Relaxed structures: Ag3TaSe2Te2

In Ag3TaSe2Te2, one Te atom in 8 was replaced by P, S or Br. All runs used one cell of 32 atoms, in which the atoms and the lattice relaxed.

Ag3TaSe2Te2 (Cmm2), relaxed in HSE06:
{"group": "Cmm2", "cell": {"a": 8.775, "b": 9.328, "c": 6.4}, "sites": [["Ag", "2a", 0, 0, 0.9978], ["Ag", "4c", 0.25, 0.25, 0.5057], ["Se", "4e", 0, 0.2125, 0.2786], ["Ta", "2a", 0, 0, 0.4997], ["Te", "4d", 0.2485, 0.5, 0.7402]]}

Ag3TaSe2Te2 (Cmm2), relaxed in LC-ωPBE:
{"group": "Cmm2", "cell": {"a": 8.692, "b": 9.224, "c": 6.33}, "sites": [["Ag", "2a", 0, 0, 0.998], ["Ag", "4c", 0.25, 0.25, 0.5056], ["Se", "4e", 0, 0.2128, 0.2783], ["Ta", "2a", 0, 0, 0.4998], ["Te", "4d", 0.2486, 0.5, 0.7405]]}

P substituting for Te in Ag3TaSe2Te2 (Cmm2), 1 in 8, relaxed in r2SCAN:
32
Lattice="-8.6178 0 -6.2414 8.7045 0 -6.3604 -0.0433 -9.1513 6.3009" pbc="T T T"
P 2.007 0 -10.79
Ta 0.072 0 -9.435
Se 0.085 -2.018 -8.013
Ag 4.353 -4.559 -6.332
Ag 0.007 0 -6.294
Ag -8.446 0 -6.149
Te 6.484 0 -4.802
Te -2.089 -4.564 -4.67
Te 2.129 -4.64 -4.739
Te -2.191 0 -4.663
Te 2.234 0 -4.697
Ag 2.228 -7.01 -3.309
Ag -2.137 -6.878 -3.176
Ta 4.347 -4.605 -3.194
Ag 2.165 -2.333 -3.23
Ag 6.524 -2.273 -3.236
Ag -6.433 -2.141 -3.25
Ta -4.314 -4.546 -3.134
Ag -2.123 -2.281 -3.13
Ta 0.036 0 -3.125
Se 4.338 -6.595 -1.771
Se 4.347 -2.609 -1.784
Se 0.041 -7.133 -1.712
Se -4.314 -6.543 -1.724
Se -4.323 -2.557 -1.712
Se 0.058 -1.98 -1.688
Ag 4.31 -4.593 -0.031
Te -2.133 -4.588 1.63
Te 2.086 -4.511 1.562
Ag 2.122 -6.818 3.07
Ag -2.167 -6.87 3.17
Se 0.015 -7.171 4.613

P substituting for Te in Ag3TaSe2Te2 (Cmm2), 1 in 8, relaxed in PBEsol:
32
Lattice="-8.4369 0 -6.1177 8.5246 0 -6.2384 -0.0439 -8.9737 6.1781" pbc="T T T"
P 2.002 0 -10.607
Ta 0.064 0 -9.247
Se 0.085 -2.02 -7.827
Ag 4.266 -4.464 -6.224
Ag 0.016 0 -6.178
Ag -8.287 0 -6.045
Te 2.044 -4.546 -4.677
Te 6.302 0 -4.734
Te -2.001 -4.475 -4.607
Te -2.181 0 -4.6
Te 2.237 0 -4.631
Ag 2.176 -6.859 -3.237
Ag 2.124 -2.287 -3.164
Ag 6.386 -2.234 -3.173
Ag -6.305 -2.115 -3.177
Ag -2.095 -6.74 -3.112
Ta -4.223 -4.456 -3.072
Ta 4.258 -4.517 -3.132
Ag -2.075 -2.237 -3.069
Ta 0.041 0 -3.061
Se -4.222 -6.455 -1.659
Se 4.25 -6.513 -1.711
Se -4.231 -2.461 -1.651
Se 4.259 -2.519 -1.719
Se 0.041 -6.953 -1.649
Se 0.061 -1.985 -1.623
Ag 4.222 -4.509 -0.046
Te 2 -4.427 1.501
Te -2.045 -4.499 1.571
Ag 2.08 -6.686 3.014
Ag -2.119 -6.737 3.11
Se 0.017 -6.988 4.555

P substituting for Te in Ag3TaSe2Te2 (Cmm2), 1 in 8, relaxed in HSE06:
32
Lattice="-8.7111 0 -6.3073 8.8052 0 -6.4366 -0.0471 -9.2294 6.372" pbc="T T T"
P 1.999 0 -10.898
Ta 0.078 0 -9.546
Se 0.089 -2.008 -8.127
Ag 4.405 -4.593 -6.414
Ag 0.023 0 -6.375
Ag -8.558 0 -6.218
Te 2.196 -4.678 -4.771
Te 6.608 -4.627 -4.762
Te 6.588 0 -4.829
Te -6.562 -4.551 -4.707
Te -2.15 -4.602 -4.697
Te -2.163 0 -4.698
Te 2.23 0 -4.721
Ag 2.245 -7.067 -3.339
Ag 2.192 -2.354 -3.261
Ag 6.598 -2.295 -3.27
Ag -6.514 -2.163 -3.274
Ag -2.16 -6.935 -3.205
Ta -4.359 -4.583 -3.167
Ta 4.399 -4.646 -3.232
Ag -2.146 -2.298 -3.164
Ta 0.044 0 -3.161
Se 0.041 -7.221 -1.755
Se -4.361 -6.568 -1.763
Se 4.391 -6.628 -1.82
Se 4.397 -2.661 -1.828
Se -4.367 -2.602 -1.755
Se 0.06 -1.971 -1.732
Ag 4.358 -4.636 -0.042
Ag 2.145 -6.876 3.111
Ag -2.193 -6.932 3.208
Se 0.013 -7.258 4.64

S substituting for Te in Ag3TaSe2Te2 (Cmm2), 1 in 8, relaxed in r2SCAN:
32
Lattice="-8.6313 0 -6.2054 8.7725 0 -6.3992 -0.0706 -9.1492 6.3023" pbc="T T T"
Ag 0.193 0 -12.544
S 1.996 0 -10.754
Ta 0.096 0 -9.438
Se 0.109 -2.004 -8.019
Ag 4.401 -4.544 -6.361
Ag 0.054 0 -6.275
Te 2.167 -4.625 -4.785
Te 6.522 0 -4.817
Te -2.08 -4.55 -4.67
Te -2.153 0 -4.659
Te 2.28 0 -4.689
Ag 6.564 -2.286 -3.276
Ag -2.138 -6.863 -3.179
Ag 2.214 -6.902 -3.246
Ta 4.393 -4.617 -3.232
Ag 2.198 -2.343 -3.24
Ta -4.309 -4.532 -3.135
Ag -2.103 -2.277 -3.116
Ag -6.488 -2.247 -3.149
Ta 0.077 0 -3.12
Se 4.392 -6.609 -1.8
Se 4.394 -2.622 -1.817
Se 0.039 -7.145 -1.717
Se -4.308 -6.527 -1.72
Se -4.31 -2.541 -1.703
Se 0.093 -1.993 -1.69
Ag 4.331 -4.605 -0.059
Te 2.097 -4.524 1.517
Te -2.151 -4.599 1.632
Ag 2.127 -6.806 3.063
Ag -2.174 -6.872 3.186
Se 0.023 -7.156 4.612

S substituting for Te in Ag3TaSe2Te2 (Cmm2), 1 in 8, relaxed in PBEsol:
32
Lattice="-8.4636 0 -6.0889 8.5915 0 -6.2645 -0.064 -8.9568 6.1767" pbc="T T T"
Ag 0.179 0 -12.303
S 1.985 0 -10.577
Ta 0.086 0 -9.252
Se 0.103 -2.009 -7.832
Ag 4.308 -4.446 -6.244
Ag 0.062 0 -6.166
Te 2.079 -4.527 -4.711
Te 6.347 0 -4.741
Te -2.002 -4.455 -4.609
Te -2.143 0 -4.602
Te 2.278 0 -4.621
Ag 2.164 -6.77 -3.18
Ta 4.301 -4.52 -3.162
Ag 2.153 -2.291 -3.163
Ag 6.43 -2.241 -3.199
Ag -2.097 -6.716 -3.111
Ta -4.227 -4.436 -3.074
Ag -6.364 -2.187 -3.093
Ag -2.066 -2.228 -3.055
Ta 0.074 0 -3.056
Se 0.039 -6.948 -1.655
Se 4.298 -6.518 -1.731
Se -4.224 -6.435 -1.656
Se 4.304 -2.522 -1.743
Se -4.23 -2.439 -1.643
Se 0.084 -1.997 -1.625
Ag 4.244 -4.511 -0.067
Te 2.015 -4.43 1.466
Te -2.066 -4.502 1.568
Ag 2.089 -6.665 3.014
Ag -2.13 -6.729 3.122
Se 0.02 -6.96 4.551

S substituting for Te in Ag3TaSe2Te2 (Cmm2), 1 in 8, relaxed in HSE06:
32
Lattice="-8.7308 0 -6.2872 8.8596 0 -6.4641 -0.0644 -9.2433 6.3756" pbc="T T T"
Ag 0.172 0 -12.7
S 1.974 0 -10.868
Ta 0.088 0 -9.553
Se 0.101 -1.994 -8.14
Ag 4.444 -4.595 -6.436
Ag 0.062 0 -6.36
Te 2.227 -4.666 -4.804
Te 6.648 -4.645 -4.789
Te 6.622 0 -4.834
Te -6.568 -4.577 -4.716
Te -2.147 -4.599 -4.701
Te -2.134 0 -4.697
Te 2.266 0 -4.715
Ag 2.232 -6.975 -3.278
Ta 4.436 -4.66 -3.26
Ag 2.222 -2.36 -3.264
Ag 6.632 -2.311 -3.302
Ag -2.164 -6.932 -3.214
Ta -4.359 -4.583 -3.172
Ag -6.563 -2.269 -3.19
Ag -2.134 -2.299 -3.161
Ta 0.074 0 -3.16
Se 4.438 -2.675 -1.851
Se 0.037 -7.249 -1.764
Se -4.357 -6.568 -1.763
Se 4.435 -6.643 -1.841
Se -4.361 -2.6 -1.752
Se 0.083 -1.983 -1.74
Ag 4.38 -4.648 -0.061
Ag 2.158 -6.883 3.111
Ag -2.199 -6.944 3.215
Se 0.019 -7.26 4.636

S substituting for Te in Ag3TaSe2Te2 (Cmm2), 1 in 8, relaxed in LC-ωPBE:
32
Lattice="-8.6468 0 -6.2248 8.7709 0 -6.395 -0.062 -9.1451 6.3099" pbc="T T T"
Ag 0.166 0 -12.568
S 1.951 0 -10.754
Ta 0.08 0 -9.45
Se 0.095 -1.977 -8.053
Ag 4.401 -4.541 -6.37
Ag 0.056 0 -6.294
Te 2.208 -4.615 -4.756
Te 6.554 0 -4.781
Te -2.126 -4.552 -4.656
Te 6.582 -4.593 -4.741
Te -6.501 -4.53 -4.671
Te 2.24 0 -4.67
Te -2.116 0 -4.648
Ag 6.564 -2.286 -3.264
Ag -2.144 -6.859 -3.179
Ag 2.207 -6.898 -3.243
Ta 4.393 -4.609 -3.227
Ag 2.199 -2.335 -3.232
Ag -6.501 -2.247 -3.158
Ta -4.315 -4.536 -3.141
Ag -2.11 -2.278 -3.128
Ta 0.072 0 -3.128
Se 4.391 -6.575 -1.823
Se 4.392 -2.646 -1.829
Se 0.033 -7.168 -1.743
Se -4.317 -6.5 -1.744
Se -4.317 -2.57 -1.738
Se 0.083 -1.963 -1.721
Ag 4.339 -4.604 -0.06
Ag 2.137 -6.81 3.078
Ag -2.172 -6.867 3.181
Se 0.021 -7.182 4.589

Br substituting for Te in Ag3TaSe2Te2 (Cmm2), 1 in 8, spin-polarized, relaxed in r2SCAN:
32
Lattice="-8.6927 0 -6.1402 8.8527 0 -6.3576 -0.08 -9.3351 6.2489" pbc="T T T"
Br 2.342 0 -10.452
Ta -0.043 0 -9.431
Se 0.071 -2.019 -8.03
Ag 0.077 0 -6.263
Ag 8.719 0 -6.319
Ag -4.254 -4.67 -6.209
Te 2.242 -4.604 -4.795
Te 6.41 0 -4.808
Te 2.297 0 -4.668
Te -2.051 -4.653 -4.606
Te -2.142 0 -4.637
Ag 6.564 -2.312 -3.312
Ag -2.208 -7.023 -3.204
Ta 4.467 -4.66 -3.222
Ag 2.238 -2.342 -3.21
Ta -4.306 -4.675 -3.113
Ag -2.104 -2.316 -3.122
Ta 0.09 0 -3.107
Ag 2.151 -6.631 -3.015
Ag -6.621 -2.704 -2.906
Se -0.009 -7.316 -1.781
Se 4.458 -6.665 -1.805
Se 4.445 -2.67 -1.799
Se -4.328 -6.665 -1.69
Se -4.314 -2.67 -1.696
Se 0.101 -1.996 -1.678
Ag -4.334 -4.666 0.04
Te 2.162 -4.731 1.454
Te -2.131 -4.682 1.643
Ag 2.158 -6.993 3.039
Ag -2.184 -7.019 3.127
Se 0.021 -7.339 4.571

Br substituting for Te in Ag3TaSe2Te2 (Cmm2), 1 in 8, spin-polarized, relaxed in PBEsol:
32
Lattice="-8.5066 0 -6.0242 8.6598 0 -6.2328 -0.0766 -9.1287 6.1285" pbc="T T T"
Br 2.34 0 -10.297
Ta -0.027 0 -9.26
Se 0.079 -2.007 -7.847
Ag 0.076 0 -6.156
Ag 8.557 0 -6.196
Ag -4.175 -4.573 -6.098
Te 2.141 -4.503 -4.72
Te 6.242 0 -4.729
Te -2.141 0 -4.582
Te 2.293 0 -4.604
Te -1.97 -4.556 -4.542
Ta 4.365 -4.557 -3.15
Ag 6.42 -2.259 -3.228
Ag -2.163 -6.87 -3.124
Ag -2.067 -2.266 -3.06
Ag 2.185 -2.289 -3.132
Ag 2.124 -6.558 -3.013
Ta -4.219 -4.572 -3.046
Ta 0.084 0 -3.05
Ag -6.459 -2.571 -2.909
Se 0.002 -7.121 -1.718
Se 4.355 -6.57 -1.737
Se 4.343 -2.564 -1.722
Se -4.24 -6.565 -1.618
Se -4.229 -2.558 -1.633
Se 0.088 -1.995 -1.611
Ag -4.251 -4.555 0.031
Te 2.065 -4.626 1.409
Te -2.046 -4.573 1.587
Ag 2.108 -6.839 2.996
Ag -2.143 -6.863 3.069
Se 0.011 -7.134 4.518

Br substituting for Te in Ag3TaSe2Te2 (Cmm2), 1 in 8, spin-polarized, relaxed in HSE06:
32
Lattice="-8.8139 0 -6.2728 8.9146 0 -6.4078 -0.0503 -9.4468 6.3403" pbc="T T T"
Br 2.252 0 -10.62
Ta -0.086 0 -9.558
Se 0.038 -2.018 -8.168
Ag 0.074 0 -6.37
Ag 8.713 0 -6.42
Ag -4.322 -4.719 -6.322
Te 2.292 -4.648 -4.798
Te 6.492 0 -4.789
Te -2.135 -4.718 -4.668
Te 6.73 -4.729 -4.735
Te -2.137 0 -4.699
Te 2.27 0 -4.709
Ag 6.634 -2.351 -3.311
Ag -2.231 -7.096 -3.243
Ta -4.365 -4.741 -3.169
Ta 4.499 -4.706 -3.237
Ag -2.15 -2.348 -3.204
Ag 2.265 -2.349 -3.235
Ta 0.07 0 -3.165
Ag 2.164 -6.703 -3.027
Ag -6.7 -2.744 -2.959
Se -0.013 -7.429 -1.828
Se 4.493 -6.7 -1.83
Se -4.371 -2.747 -1.762
Se 4.481 -2.728 -1.817
Se 0.07 -1.99 -1.753
Se -4.384 -6.719 -1.75
Ag -4.373 -4.728 0.018
Te 2.242 -4.799 1.542
Ag -2.201 -7.098 3.137
Ag 2.214 -7.097 3.105
Se 0.02 -7.457 4.587

Br substituting for Te in Ag3TaSe2Te2 (Cmm2), 1 in 8, spin-polarized, relaxed in LC-ωPBE:
32
Lattice="-8.6654 0 -6.4646 8.7038 0 -6.522 -0.0192 -9.1748 6.4933" pbc="T T T"
Te -2.075 0 -11.222
Br 1.836 0 -11.215
Ag 2.15 -2.414 -9.604
Ta -0.01 0 -9.45
Se 0.018 -2.022 -8.142
Ag 8.156 0 -6.893
Ag 0.09 0 -6.406
Te -2.135 -4.589 -4.81
Te 2.21 -4.633 -4.828
Te 6.549 -4.586 -4.839
Te -6.474 -4.542 -4.799
Te -2.123 0 -4.828
Te 2.274 0 -4.804
Ag -2.12 -6.855 -3.273
Ta -4.294 -4.559 -3.257
Ta 4.391 -4.616 -3.286
Ag -2.133 -2.289 -3.329
Ag 2.24 -2.319 -3.348
Ag 6.565 -2.32 -3.302
Ta 0.069 0 -3.309
Ag 2.131 -6.761 -3.111
Se 4.411 -6.562 -1.854
Se 4.38 -2.67 -1.868
Se 0.053 -1.979 -1.918
Se -4.304 -6.505 -1.84
Se -4.274 -2.613 -1.825
Se -0.001 -7.152 -1.649
Ag -4.324 -4.575 0.004
Ag 4.361 -4.6 -0.024
Ag 2.221 -6.856 3.145
Ag -2.153 -6.885 3.164
Se 0.033 -7.196 4.575
